Relaxed point defects in Mg4ZnSe5 (R3m)

Each is one defect in a periodic cell, named by the atoms that it adds and removes. Nearby atoms may have rearranged, and its site needn't be the most stable one. Unless it was free, the lattice is the bulk crystal's, which may come from another functional.

One Se vacancy (Mg28Se34Zn7, charge +2), relaxed in r2SCAN+rVV10:
69
Lattice="-8.2926 -7.1816 0 2.0732 -10.7724 0 0 -2.3939 16.9885" pbc="T T T"
Se -6.225 -15.539 0.817
Se -4.164 -11.985 0.823
Se 0.024 -4.791 0.822
Se 0 -11.967 0.938
Se -2.095 -8.412 0.889
Se -6.236 -8.34 0.887
Se -4.103 -4.787 0.887
Mg -6.241 -16.096 3.221
Mg -3.664 -11.713 3.224
Mg -0.458 -4.498 3.226
Mg -6.171 -8.381 3.42
Mg -2.086 -8.334 3.423
Mg -4.176 -4.818 3.423
Mg 0.004 -11.966 3.504
Se -4.147 -16.761 4.36
Se -2.056 -13.216 4.368
Se -4.137 -9.564 4.358
Se -0.049 -9.557 4.369
Se -2.082 -5.982 4.363
Se 0.047 -2.355 4.362
Zn -4.167 -16.796 6.83
Zn -2.075 -13.122 6.837
Zn -4.095 -9.564 6.828
Zn 0.028 -9.595 6.838
Zn -2.106 -5.938 6.833
Zn -0.035 -2.397 6.831
Zn -6.221 -13.157 7.35
Se -4.143 -14.378 7.524
Se -6.207 -10.759 7.522
Se -4.143 -7.184 7.537
Se -0.01 -7.178 7.523
Se -2.087 -3.575 7.546
Se -6.217 -17.97 7.555
Se -2.056 -10.763 7.554
Mg -6.223 -17.947 10.145
Mg -4.125 -14.377 10.142
Mg -2.073 -10.779 10.139
Mg -6.215 -10.74 10.138
Mg -4.144 -7.181 10.123
Mg -0.023 -7.199 10.142
Mg -2.065 -3.584 10.134
Se 0.014 -4.793 10.944
Se -2.056 -15.566 10.965
Se -6.218 -15.549 10.968
Se -4.153 -11.975 10.955
Se 0.002 -11.968 10.973
Se -6.217 -8.362 10.977
Se -2.086 -8.389 10.976
Mg -6.219 -15.558 13.538
Mg -2.075 -15.565 13.521
Mg -4.146 -11.966 13.521
Mg -0.002 -11.965 13.526
Mg -6.215 -8.382 13.536
Mg -2.079 -8.378 13.535
Mg 0.009 -4.79 13.506
Se -4.142 -16.761 14.405
Se -6.215 -13.161 14.402
Se -2.07 -13.172 14.389
Se -4.144 -9.58 14.414
Se -0.003 -9.575 14.407
Se -2.066 -5.976 14.388
Se -0.004 -2.402 14.387
Mg -4.097 -16.79 16.937
Mg -2.056 -13.181 16.915
Mg -6.215 -13.102 16.934
Mg -0.057 -9.597 16.938
Mg -2.067 -5.953 16.914
Mg -0.025 -2.404 16.913
Mg -4.146 -9.573 16.952

One Se vacancy (Mg28Se34Zn7, charge -2), loosely relaxed in r2SCAN+rVV10:
69
Lattice="-8.2926 -7.1816 0 2.0732 -10.7724 0 0 -2.3939 16.9885" pbc="T T T"
Mg -2.024 -10.778 0.002
Mg -8.271 -7.224 0.004
Mg -4.13 -14.354 0.057
Mg -6.209 -10.832 0.063
Mg -4.132 -7.217 0.064
Mg 0.047 -7.171 0.071
Mg -1.99 -3.651 0.125
Se -6.189 -15.621 0.825
Se -4.082 -11.952 0.849
Se 0.033 -11.995 0.906
Se -6.207 -8.417 0.905
Se -2.039 -8.398 0.912
Se -4.118 -4.815 0.906
Se 0.071 -4.834 1.081
Mg -6.008 -15.064 3.427
Mg -4.492 -12.417 3.456
Mg 0.085 -11.905 3.503
Mg -2.084 -8.502 3.519
Mg -6.199 -8.411 3.506
Mg -4.066 -4.779 3.507
Mg 0.45 -5.083 3.855
Se -2.052 -13.111 4.262
Se -4.191 -9.804 4.266
Se 0.187 -9.44 4.268
Se -1.994 -6.06 4.296
Se -6.2 -5.974 4.266
Se 0.032 -2.482 4.313
Zn -6.683 -12.879 6.185
Zn -4.165 -16.653 6.715
Zn -2.13 -13.193 6.712
Zn -4.213 -9.554 6.719
Zn -0.048 -9.528 6.724
Zn -2.081 -6.005 6.746
Zn 0.032 -2.336 6.76
Se -4.273 -14.269 7.378
Se -6.238 -17.895 7.496
Se -2.106 -10.772 7.481
Se -4.19 -7.149 7.486
Se -2.082 -3.57 7.485
Se -6.231 -10.627 7.624
Se -0.119 -7.235 7.608
Mg -4.182 -14.331 9.933
Mg -6.225 -17.922 10.048
Mg -2.098 -10.747 10.039
Mg -4.17 -7.161 10.046
Mg -2.087 -3.573 10.036
Mg -6.234 -10.718 10.128
Mg -0.051 -7.199 10.114
Se -2.103 -15.526 10.945
Se -6.216 -15.533 10.979
Se -4.155 -11.97 10.974
Se -0.009 -11.942 10.955
Se -2.133 -8.38 11.035
Se -6.235 -8.322 11.032
Se -0.027 -4.78 10.989
Mg -6.201 -15.559 13.542
Mg -2.052 -15.562 13.524
Mg -4.149 -11.992 13.539
Mg 0.017 -11.944 13.522
Mg -0.013 -4.809 13.543
Mg -6.212 -8.364 13.585
Mg -2.091 -8.387 13.591
Se -4.121 -16.741 14.448
Se -2.044 -13.161 14.404
Se -0.001 -2.409 14.411
Se -6.228 -13.173 14.454
Se -4.155 -9.607 14.469
Se 0.011 -9.562 14.455
Se -2.068 -5.997 14.496

One Se vacancy (Mg28Se34Zn7, charge -1, atomic moments summing to 0.4 μB), loosely relaxed in r2SCAN+rVV10:
69
Lattice="-8.2926 -7.1816 0 2.0732 -10.7724 0 0 -2.3939 16.9885" pbc="T T T"
Mg -4.119 -14.367 0.028
Mg -2.056 -10.803 0.027
Mg -8.269 -7.179 0.031
Mg -4.122 -7.21 0.022
Mg -6.207 -10.82 0.064
Mg 0.043 -7.179 0.07
Mg -1.975 -3.646 0.113
Se -6.181 -15.572 0.916
Se -4.118 -11.987 0.923
Se 0.036 -11.989 0.902
Se -6.2 -8.399 0.895
Se -2.047 -8.407 0.903
Se -4.105 -4.812 0.895
Se 0.084 -4.842 1.112
Mg -6.062 -15.162 3.519
Mg -4.423 -12.297 3.531
Mg 0.058 -11.913 3.477
Mg -2.091 -8.483 3.491
Mg -6.219 -8.38 3.477
Mg -4.074 -4.771 3.479
Mg 0.317 -5 3.82
Se -4.126 -16.725 4.285
Se -2.064 -13.116 4.279
Se -4.204 -9.748 4.275
Se 0.151 -9.457 4.276
Se -2.024 -6.054 4.318
Se 0.018 -2.451 4.321
Zn -6.473 -13.011 6.121
Zn -4.174 -16.671 6.734
Zn -2.127 -13.171 6.728
Zn -4.219 -9.562 6.732
Zn -0.042 -9.527 6.732
Zn -2.1 -6.003 6.771
Zn 0.019 -2.343 6.771
Se -4.278 -14.269 7.376
Se -6.242 -17.908 7.508
Se -6.246 -10.751 7.518
Se -2.103 -10.754 7.488
Se -4.198 -7.167 7.497
Se -0.03 -7.17 7.509
Se -2.095 -3.57 7.493
Mg -4.188 -14.33 9.958
Mg -6.235 -17.933 10.072
Mg -6.241 -10.764 10.064
Mg -2.092 -10.747 10.057
Mg -4.167 -7.167 10.065
Mg -0.016 -7.166 10.059
Mg -2.096 -3.575 10.06
Se -2.114 -15.533 10.95
Se -6.223 -15.536 10.968
Se -4.159 -11.966 10.961
Se -0.017 -11.95 10.98
Se -6.236 -8.367 10.98
Se -2.091 -8.359 10.991
Se -0.026 -4.775 10.989
Mg -6.205 -15.558 13.538
Mg -2.052 -15.57 13.534
Mg -4.149 -11.99 13.533
Mg -6.213 -8.382 13.544
Mg 0.001 -11.956 13.552
Mg -2.065 -8.376 13.561
Mg 0 -4.792 13.558
Se -4.128 -16.761 14.434
Se -2.066 -13.176 14.434
Se -4.138 -9.594 14.432
Se 0.004 -2.392 14.44
Se -6.22 -13.176 14.465
Se 0.015 -9.565 14.468
Se -2.054 -5.994 14.495

One Mg vacancy (Mg27Se35Zn7, charge -2), relaxed in r2SCAN+rVV10:
69
Lattice="-8.2926 -7.1816 0 2.0732 -10.7724 0 0 -2.3939 16.9885" pbc="T T T"
Mg -6.217 -17.864 0.075
Mg -4.221 -14.395 0.072
Mg -6.221 -10.774 0.062
Mg -2.068 -10.764 0.061
Mg -4.153 -7.173 0.063
Mg 0.069 -7.221 0.072
Mg -2.074 -3.586 0.062
Se -4.139 -11.966 0.903
Se 0.01 -11.965 0.898
Se -6.224 -8.38 0.903
Se -2.075 -8.368 0.902
Se -4.151 -4.775 0.898
Se -0.004 -4.792 0.899
Se -6.218 -15.553 0.965
Mg -4.229 -12.017 3.512
Mg 0.01 -11.873 3.504
Mg -1.988 -8.428 3.51
Mg -6.22 -8.28 3.512
Mg -4.231 -4.824 3.504
Mg 0.078 -4.842 3.505
Se 0.133 -9.501 4.247
Se -4.268 -16.682 4.254
Se -6.219 -13.313 4.252
Se -2.058 -13.155 4.294
Se -4.145 -9.575 4.288
Se -2.087 -5.982 4.29
Se 0.004 -2.409 4.292
Zn -4.145 -16.762 6.615
Zn -6.226 -13.159 6.614
Zn 0 -9.574 6.607
Zn -2.098 -13.162 6.725
Zn -4.148 -9.573 6.723
Zn -2.057 -6.004 6.719
Zn 0.008 -2.371 6.724
Se -6.218 -17.955 7.513
Se -4.148 -14.367 7.512
Se -6.217 -10.771 7.51
Se -2.07 -10.77 7.509
Se -4.141 -7.186 7.508
Se 0.005 -7.186 7.514
Se -2.07 -3.594 7.504
Mg -6.218 -17.953 10.055
Mg -4.147 -14.362 10.054
Mg -6.218 -10.773 10.059
Mg -2.073 -10.771 10.059
Mg -4.149 -7.179 10.058
Mg -0.001 -7.185 10.056
Mg -2.069 -3.59 10.059
Se -6.217 -15.561 10.988
Se -2.069 -15.557 10.987
Se -4.143 -11.97 10.992
Se 0.001 -11.971 10.987
Se -6.217 -8.38 10.988
Se -2.077 -8.378 10.989
Se 0.003 -4.791 10.988
Mg -6.22 -15.569 13.561
Mg -2.072 -15.555 13.561
Mg -4.147 -11.968 13.565
Mg 0.009 -11.963 13.563
Mg -6.228 -8.371 13.564
Mg -2.078 -8.378 13.563
Mg 0.002 -4.788 13.563
Se -4.138 -16.751 14.446
Se -0.006 -9.572 14.446
Se 0.002 -2.401 14.448
Se -6.216 -13.172 14.451
Se -2.068 -13.161 14.45
Se -4.152 -9.574 14.452
Se -2.072 -5.984 14.451

One Mg vacancy (Mg27Se35Zn7, charge -1, atomic moments summing to 0.6 μB), relaxed in r2SCAN+rVV10:
69
Lattice="-8.2926 -7.1816 0 2.0732 -10.7724 0 0 -2.3939 16.9885" pbc="T T T"
Mg -6.214 -17.852 0.041
Mg -6.225 -10.765 0.04
Mg -2.076 -10.777 0.034
Mg -4.149 -7.169 0.032
Mg -2.075 -3.587 0.039
Mg -4.23 -14.422 0.061
Mg 0.066 -7.237 0.058
Se -4.152 -11.985 0.889
Se 0.017 -11.959 0.883
Se -6.225 -8.367 0.89
Se -2.083 -8.382 0.892
Se -4.148 -4.777 0.898
Se -0.002 -4.801 0.888
Se -6.231 -15.561 1.016
Mg -4.178 -12.065 3.455
Mg 0.079 -11.876 3.451
Mg -2.055 -8.417 3.469
Mg -6.225 -8.253 3.468
Mg 0.002 -4.862 3.455
Mg -4.211 -4.803 3.482
Se -4.275 -16.629 4.271
Se -6.248 -13.304 4.329
Se -2.012 -13.127 4.291
Se -4.188 -9.617 4.276
Se 0.096 -9.46 4.284
Se -2.11 -5.999 4.314
Se 0.039 -2.424 4.291
Zn -4.14 -16.735 6.648
Zn -6.223 -13.184 6.734
Zn -2.072 -13.16 6.729
Zn -4.146 -9.573 6.716
Zn 0.019 -9.555 6.679
Zn 0.004 -2.377 6.731
Zn -2.071 -5.995 6.753
Se -6.208 -17.954 7.506
Se -4.125 -14.355 7.53
Se -6.213 -10.781 7.5
Se -2.062 -10.762 7.488
Se -4.153 -7.192 7.5
Se -0.002 -7.184 7.545
Se -2.064 -3.591 7.51
Mg -6.217 -17.953 10.066
Mg -4.139 -14.362 10.089
Mg -6.217 -10.781 10.073
Mg -2.066 -10.763 10.061
Mg -4.15 -7.18 10.067
Mg 0 -7.184 10.103
Mg -2.071 -3.591 10.081
Se -6.212 -15.563 10.989
Se -2.066 -15.565 10.99
Se -4.135 -11.963 10.978
Se 0.001 -11.966 10.974
Se -6.217 -8.385 10.969
Se -2.079 -8.379 10.986
Se 0.004 -4.786 10.991
Mg -6.225 -8.373 13.545
Mg -6.219 -15.571 13.565
Mg -2.076 -15.564 13.567
Mg -4.145 -11.966 13.554
Mg 0.004 -11.963 13.551
Mg -2.073 -8.38 13.562
Mg 0.003 -4.783 13.566
Se -6.214 -13.17 14.444
Se -2.071 -13.165 14.439
Se -4.151 -9.574 14.438
Se -0.003 -9.577 14.448
Se -2.069 -5.986 14.446
Se 0.002 -2.391 14.436
Se -4.144 -16.763 14.451

One Zn vacancy (Mg28Se35Zn6, charge -2), relaxed in r2SCAN+rVV10:
69
Lattice="-8.2926 -7.1816 0 2.0732 -10.7724 0 0 -2.3939 16.9885" pbc="T T T"
Mg -4.16 -14.351 0.026
Mg -6.219 -10.785 0.02
Mg -2.075 -10.764 0.015
Mg -8.29 -7.184 0.015
Mg -4.149 -7.183 0.025
Mg 0.014 -7.173 0.019
Mg -2.075 -3.593 0.021
Se -6.218 -15.571 0.895
Se -4.136 -11.96 0.899
Se 0 -11.968 0.883
Se -6.218 -8.387 0.892
Se -2.065 -8.37 0.89
Se -4.154 -4.786 0.889
Se -0.005 -4.784 0.897
Mg -6.218 -15.471 3.519
Mg -4.219 -12.01 3.524
Mg 0.003 -11.968 3.484
Mg -6.214 -8.387 3.496
Mg -2.062 -8.37 3.495
Mg -4.156 -4.784 3.493
Mg 0.08 -4.83 3.521
Se -4.151 -16.766 4.311
Se -2.066 -13.162 4.307
Se -4.129 -9.574 4.311
Se 0.008 -9.58 4.308
Se -2.074 -5.971 4.309
Se -0.001 -2.395 4.306
Se -6.215 -13.166 4.398
Zn -4.117 -16.679 6.808
Zn -2.078 -13.259 6.805
Zn -4.219 -9.581 6.811
Zn -0.069 -9.507 6.806
Zn -2.02 -6.038 6.805
Zn 0.109 -2.365 6.804
Se -6.233 -17.913 7.494
Se -4.12 -14.364 7.492
Se -6.209 -10.76 7.497
Se -2.093 -10.818 7.497
Se -4.144 -7.18 7.51
Se -0.012 -7.195 7.495
Se -2.007 -3.593 7.496
Mg -6.214 -17.94 10.038
Mg -4.129 -14.373 9.987
Mg -6.219 -10.756 9.991
Mg -2.088 -10.784 10.04
Mg -0.02 -7.198 9.99
Mg -2.058 -3.605 10.039
Mg -4.146 -7.183 10.055
Se -6.217 -15.552 10.966
Se -2.059 -15.562 10.987
Se -4.155 -11.979 10.97
Se 0.004 -11.973 10.962
Se -6.223 -8.371 10.989
Se -2.082 -8.396 10.989
Se 0.012 -4.801 10.968
Mg -6.218 -15.558 13.506
Mg -2.071 -15.56 13.529
Mg -4.152 -11.972 13.51
Mg 0.003 -11.97 13.512
Mg -6.221 -8.375 13.531
Mg -2.078 -8.386 13.531
Mg 0.001 -4.796 13.508
Se -4.147 -16.753 14.438
Se -6.219 -13.17 14.433
Se -2.071 -13.161 14.428
Se -4.15 -9.583 14.441
Se 0.006 -9.579 14.429
Se -2.071 -5.99 14.435
Se -0.001 -2.403 14.428

One interstitial Se atom (Mg28Se36Zn7, charge -2), loosely relaxed in r2SCAN+rVV10:
71
Lattice="-8.2926 -7.1816 0 2.0732 -10.7724 0 0 -2.3939 16.9885" pbc="T T T"
Mg -2.079 -10.776 0.082
Mg -6.005 -17.773 0.16
Mg -4.093 -14.639 0.164
Mg -4.41 -7.074 0.168
Se -6.279 -8.889 0.629
Se -3.661 -4.552 0.649
Se -6.651 -15.28 0.655
Se -4.02 -12.181 0.919
Se 0.114 -11.744 0.919
Se -2.333 -8.395 0.929
Se 0.01 -4.795 0.885
Se -6.205 -5.977 1.751
Mg -6.224 -8.178 3.241
Mg -6.043 -15.663 3.252
Mg -4.313 -4.891 3.251
Mg 0.005 -4.789 3.432
Mg -4.165 -11.95 3.461
Mg -0.011 -11.996 3.458
Mg -2.042 -8.372 3.466
Se -6.215 -13.238 4.278
Se -2.096 -13.233 4.284
Se 0.071 -9.567 4.284
Se -4.187 -9.522 4.271
Se -2.123 -5.952 4.283
Se 0.057 -2.362 4.275
Se -4.147 -16.759 4.803
Zn -6.208 -13.185 6.71
Zn -2.082 -13.19 6.718
Zn -4.153 -9.554 6.704
Zn 0.023 -9.565 6.717
Zn -2.109 -5.987 6.715
Zn 0.01 -2.371 6.71
Zn -4.161 -16.751 7.112
Se -6.209 -10.774 7.492
Se -2.066 -10.776 7.49
Se -0.001 -7.174 7.504
Se -2.066 -3.596 7.511
Se -6.289 -18.001 7.644
Se -4.093 -7.222 7.641
Se -4.146 -14.288 7.659
Mg -6.188 -10.759 10.05
Mg -2.063 -10.771 10.064
Mg 0.009 -7.181 10.073
Mg -2.084 -3.607 10.081
Mg -6.264 -18.009 10.17
Mg -4.148 -14.316 10.197
Mg -4.135 -7.181 10.167
Se 0.032 -4.772 10.925
Se -6.223 -15.592 10.97
Se -2.077 -15.555 11.04
Se -0.044 -12.015 11.042
Se -4.131 -11.912 11.042
Se -6.219 -8.39 11.009
Se -2.054 -8.383 10.981
Mg -6.234 -15.666 13.536
Mg -2.142 -8.321 13.544
Mg 0.1 -4.735 13.501
Mg -2.09 -15.568 13.628
Mg -0.005 -11.999 13.627
Mg -4.14 -11.925 13.628
Mg -6.221 -8.382 13.583
Se -6.187 -13.269 14.308
Se -0.103 -9.564 14.34
Se -1.98 -5.899 14.319
Se -4.151 -16.788 14.491
Se -2.09 -13.172 14.49
Se -4.163 -9.541 14.503
Se 0.022 -2.384 14.483
Mg -6.109 -13.604 16.874
Mg -0.447 -9.459 16.9
Mg -1.726 -5.658 16.884

One interstitial Se atom (Mg28Se36Zn7, charge -1, atomic moments summing to 0.7 μB), relaxed in r2SCAN+rVV10:
71
Lattice="-8.2926 -7.1816 0 2.0732 -10.7724 0 0 -2.3939 16.9885" pbc="T T T"
Mg -6.088 -17.828 0.122
Mg -4.113 -14.542 0.14
Mg -2.083 -10.772 0.058
Mg -4.329 -7.101 0.152
Se -6.553 -15.337 0.649
Se -6.265 -8.764 0.642
Se -3.775 -4.598 0.654
Se -4.072 -12.104 0.912
Se 0.074 -11.818 0.909
Se -2.248 -8.384 0.917
Se -0.001 -4.795 0.854
Se -6.215 -5.961 2.091
Mg -6.143 -15.611 3.314
Mg -6.223 -8.29 3.304
Mg -4.213 -4.84 3.319
Mg 0.006 -4.796 3.41
Mg -4.162 -11.956 3.459
Mg -0.009 -11.999 3.454
Mg -2.046 -8.378 3.46
Se -6.218 -13.215 4.287
Se -2.094 -13.212 4.291
Se 0.048 -9.584 4.292
Se -4.165 -9.541 4.28
Se -2.094 -5.969 4.292
Se 0.036 -2.387 4.278
Se -4.136 -16.789 4.812
Zn -6.23 -13.181 6.725
Zn -2.067 -13.179 6.726
Zn -4.149 -9.56 6.718
Zn 0.017 -9.568 6.73
Zn -2.084 -5.972 6.73
Zn 0.031 -2.391 6.716
Zn -4.162 -16.729 7.198
Se -6.199 -10.776 7.496
Se -2.065 -10.776 7.49
Se 0 -7.184 7.508
Se -2.06 -3.589 7.504
Se -6.269 -17.999 7.62
Se -4.148 -14.287 7.635
Se -4.102 -7.205 7.615
Mg -6.19 -10.757 10.06
Mg -2.062 -10.774 10.065
Mg 0.01 -7.185 10.083
Mg -2.083 -3.611 10.078
Mg -6.259 -18.01 10.165
Mg -4.149 -14.314 10.189
Mg -4.139 -7.183 10.16
Se 0.029 -4.774 10.915
Se -6.217 -15.593 10.955
Se -2.081 -15.556 11.017
Se -0.039 -12.016 11.019
Se -4.131 -11.915 11.026
Se -6.218 -8.388 11.009
Se -2.059 -8.386 10.963
Mg -6.223 -15.652 13.518
Mg -2.142 -8.336 13.521
Mg 0.083 -4.737 13.481
Mg -2.097 -15.56 13.598
Mg -0.007 -12.006 13.594
Mg -4.133 -11.924 13.603
Mg -6.22 -8.381 13.582
Se -6.192 -13.249 14.296
Se -0.085 -9.569 14.311
Se -1.998 -5.914 14.296
Se -4.149 -16.779 14.486
Se -2.088 -13.171 14.478
Se -4.157 -9.547 14.501
Se 0.014 -2.39 14.47
Mg -6.145 -13.497 16.842
Mg -0.349 -9.484 16.849
Mg -1.808 -5.73 16.84

Se in place of one Mg atom (Mg27Se36Zn7, charge -2), relaxed in r2SCAN+rVV10:
70
Lattice="-8.2926 -7.1816 0 2.0732 -10.7724 0 0 -2.3939 16.9885" pbc="T T T"
Mg -6.271 -10.816 0.011
Mg -0.061 -7.227 0.048
Se -0.02 -11.997 0.847
Se -6.238 -15.596 0.877
Se -4.184 -12.028 0.891
Se -6.249 -8.413 0.891
Se -2.137 -8.436 0.922
Se -4.176 -4.831 0.859
Se -0.054 -4.826 0.929
Mg -6.192 -15.597 3.443
Mg 0.051 -11.984 3.412
Mg -4.116 -4.829 3.436
Mg -4.142 -12.019 3.457
Mg -6.199 -8.415 3.453
Mg -2.072 -8.428 3.487
Mg 0.004 -4.828 3.49
Se -2.023 -13.188 4.248
Se -6.21 -13.212 4.333
Se -4.139 -9.632 4.333
Se 0.03 -9.605 4.298
Se -6.188 -6.02 4.291
Se 0.025 -2.428 4.305
Se -2.06 -6.035 4.351
Zn -1.994 -13.179 6.714
Zn -4.181 -16.873 6.774
Zn -6.191 -13.191 6.826
Zn 0.154 -9.654 6.781
Zn -4.097 -9.626 6.816
Zn -2.018 -6.034 6.84
Zn 0.073 -2.313 6.787
Se -4.058 -14.398 7.403
Se -6.175 -10.813 7.527
Se -1.991 -10.803 7.507
Se -4.111 -7.229 7.509
Se -2.005 -3.61 7.48
Se -6.162 -17.992 7.608
Se 0.063 -7.246 7.566
Mg -3.694 -14.128 9.901
Mg -6.179 -10.75 10.138
Mg -1.879 -10.624 10.107
Mg -4.294 -7.244 10.101
Mg -1.945 -3.577 10.068
Mg 0.13 -7.354 10.198
Se -1.93 -15.593 10.913
Se -3.974 -11.785 10.922
Se -6.338 -8.385 10.895
Se -0.03 -12.036 11.006
Se 1.406 -9.564 11.005
Se -2.144 -8.268 10.979
Se 0.028 -4.836 10.961
Se -5.761 -14.532 11.152
Mg -6.362 -15.723 13.382
Mg -6.284 -8.433 13.379
Mg -2.156 -15.6 13.458
Mg -4.265 -12.096 13.456
Mg -0.084 -12.001 13.509
Mg -2.17 -8.456 13.515
Mg -0.05 -4.843 13.507
Se -4.216 -16.818 14.366
Se -2.163 -13.231 14.418
Se -4.249 -9.675 14.394
Se -2.153 -6.035 14.403
Se -0.058 -2.437 14.398
Se -6.324 -13.274 14.484
Se -0.132 -9.636 14.521
Mg -4.18 -16.798 16.908
Mg -4.186 -9.624 16.933
Mg -2.104 -6.021 16.945
Mg -0.016 -2.424 16.931
Mg -2.125 -13.21 16.961

Se in place of one Mg atom (Mg27Se36Zn7, charge -4), loosely relaxed in r2SCAN+rVV10:
70
Lattice="-8.2926 -7.1816 0 2.0732 -10.7724 0 0 -2.3939 16.9885" pbc="T T T"
Mg -1.984 -10.836 0.024
Mg -2.355 -3.251 0.024
Mg -4.176 -15.136 0.109
Mg -6.108 -11.922 0.106
Mg -4.696 -7.577 0.405
Se -6.544 -14.477 0.711
Se -3.62 -12.597 0.655
Se -0.345 -4.57 0.736
Se 0.196 -11.715 0.786
Se -2.268 -8.47 0.926
Se -3.904 -5.042 0.867
Se -6.965 -6.656 1.244
Se -5.612 -9.873 1.474
Mg -6 -15.63 2.969
Mg -4.249 -11.591 3.009
Mg 0.159 -4.605 3.227
Mg 0.007 -11.853 3.273
Mg -6.277 -8.171 3.254
Mg -4.11 -4.661 3.376
Mg -2.021 -8.254 3.468
Se -6.114 -13.104 4.166
Se -2.123 -12.968 4.217
Se 0.141 -9.436 4.216
Se -1.954 -5.812 4.285
Se -0.007 -2.258 4.314
Se -4.045 -16.597 4.48
Se -4.089 -9.357 4.456
Zn -6.136 -13.016 6.569
Zn -2.031 -13.024 6.632
Zn 0.109 -9.45 6.641
Zn -1.984 -5.86 6.696
Zn 0.039 -2.274 6.71
Zn -4.054 -16.58 6.84
Zn -4.045 -9.426 6.805
Se -6.158 -17.847 7.549
Se -6.178 -10.672 7.525
Se 0.089 -7.078 7.5
Se -2.045 -3.478 7.532
Se -4.1 -14.181 7.575
Se -1.966 -10.663 7.553
Se -4.045 -7.035 7.611
Mg -6.25 -17.96 10.094
Mg -4.199 -14.31 10.123
Mg -6.281 -10.798 10.075
Mg -2.11 -10.769 10.112
Mg -0.047 -7.198 10.075
Mg -4.179 -7.145 10.14
Mg -2.104 -3.596 10.103
Se -6.261 -15.572 10.991
Se -2.136 -15.524 11.014
Se -0.034 -11.973 10.981
Se -6.246 -8.404 10.959
Se -2.135 -8.381 11.027
Se -0.044 -4.828 11.015
Se -4.203 -11.935 11.056
Mg -6.349 -15.739 13.601
Mg -2.263 -15.633 13.619
Mg -0.043 -12.101 13.589
Mg -6.388 -8.582 13.559
Mg -2.348 -8.474 13.64
Mg -4.315 -12.075 13.679
Mg -0.089 -4.883 13.675
Se -0.234 -9.663 14.345
Se -4.267 -16.972 14.405
Se -2.178 -13.22 14.388
Se -2.25 -6.048 14.393
Se -0.115 -2.52 14.44
Se -6.325 -13.389 14.513
Se -4.357 -9.726 14.622
Mg -0.557 -9.343 16.927

Se in place of one Mg atom (Mg27Se36Zn7, charge +1, atomic moments summing to 0.6 μB), relaxed in r2SCAN+rVV10:
70
Lattice="-8.2926 -7.1816 0 2.0732 -10.7724 0 0 -2.3939 16.9885" pbc="T T T"
Mg -6.204 -10.787 -0.001
Mg -2.05 -3.611 0.003
Se -6.197 -15.587 0.698
Se -4.135 -11.99 0.894
Se 0.007 -11.982 0.892
Se -6.192 -8.401 0.905
Se -2.059 -8.402 0.905
Se -4.109 -4.812 0.911
Se 0.026 -4.806 0.907
Se -6.661 -15.312 3.277
Mg -4.078 -11.972 3.428
Mg 0.046 -12.015 3.428
Mg -2.162 -8.354 3.447
Mg -0.054 -4.759 3.449
Mg -6.232 -8.353 3.457
Mg -4.145 -4.762 3.466
Se -4.152 -16.729 4.342
Se -2.035 -13.145 4.34
Se -4.186 -9.601 4.331
Se -2.082 -5.99 4.343
Se 0.019 -2.39 4.346
Se -6.221 -13.071 4.427
Se -0.099 -9.607 4.422
Zn -4.151 -16.74 6.787
Zn -2.048 -13.163 6.791
Zn -4.144 -9.574 6.781
Zn -2.08 -5.984 6.793
Zn -0.017 -2.401 6.795
Zn -6.194 -13.183 6.943
Zn 0.04 -9.576 6.939
Se -6.215 -10.772 7.54
Se -2.063 -10.771 7.532
Se -4.148 -7.19 7.517
Se -2.066 -3.603 7.545
Se -6.192 -17.969 7.551
Se -4.112 -14.364 7.556
Se 0.008 -7.181 7.563
Mg -6.21 -17.956 10.131
Mg -4.132 -14.369 10.135
Mg -6.213 -10.774 10.122
Mg -2.07 -10.772 10.117
Mg -4.149 -7.178 10.1
Mg 0.001 -7.182 10.146
Mg -2.068 -3.591 10.122
Se -6.211 -15.562 10.991
Se -2.06 -15.568 10.99
Se -4.139 -11.972 10.984
Se 0.004 -11.969 10.98
Se -6.209 -8.383 10.982
Se -2.08 -8.378 10.976
Se 0.007 -4.786 10.987
Mg -2.061 -15.566 13.549
Mg -4.143 -11.972 13.546
Mg -0.006 -11.975 13.54
Mg -6.208 -8.388 13.541
Mg -2.083 -8.376 13.535
Mg 0.006 -4.797 13.544
Mg -6.214 -15.559 13.553
Se -4.137 -16.767 14.422
Se -6.212 -13.169 14.437
Se -2.072 -13.174 14.432
Se -4.14 -9.582 14.437
Se -0.005 -9.577 14.405
Se -2.063 -5.991 14.44
Se 0.004 -2.398 14.414
Mg -0.049 -9.559 16.943
Mg -4.042 -16.747 16.961
Mg -2.067 -13.178 16.98
Mg -8.267 -9.687 16.951
Mg -4.132 -9.591 16.986
